Relaxed crystal structures

AgZn2InTe4 (Pm), relaxed in r2SCAN+rVV10:
{"group": "Pm", "cell": {"a": 8.857, "b": 4.414, "c": 6.296, "beta": 89.93}, "sites": [["Ag", "1a", 0, 0, 0], ["In", "1b", 0.2633, 0.5, 0.4882], ["Zn", "1a", 0.523, 0, -0.0128], ["Zn", "1b", 0.7617, 0.5, 0.5093], ["Te", "1b", 0.9991, 0.5, 0.2589], ["Te", "1a", 0.2676, 0, 0.7689], ["Te", "1b", 0.5262, 0.5, 0.2303], ["Te", "1a", 0.7544, 0, 0.7363]]}
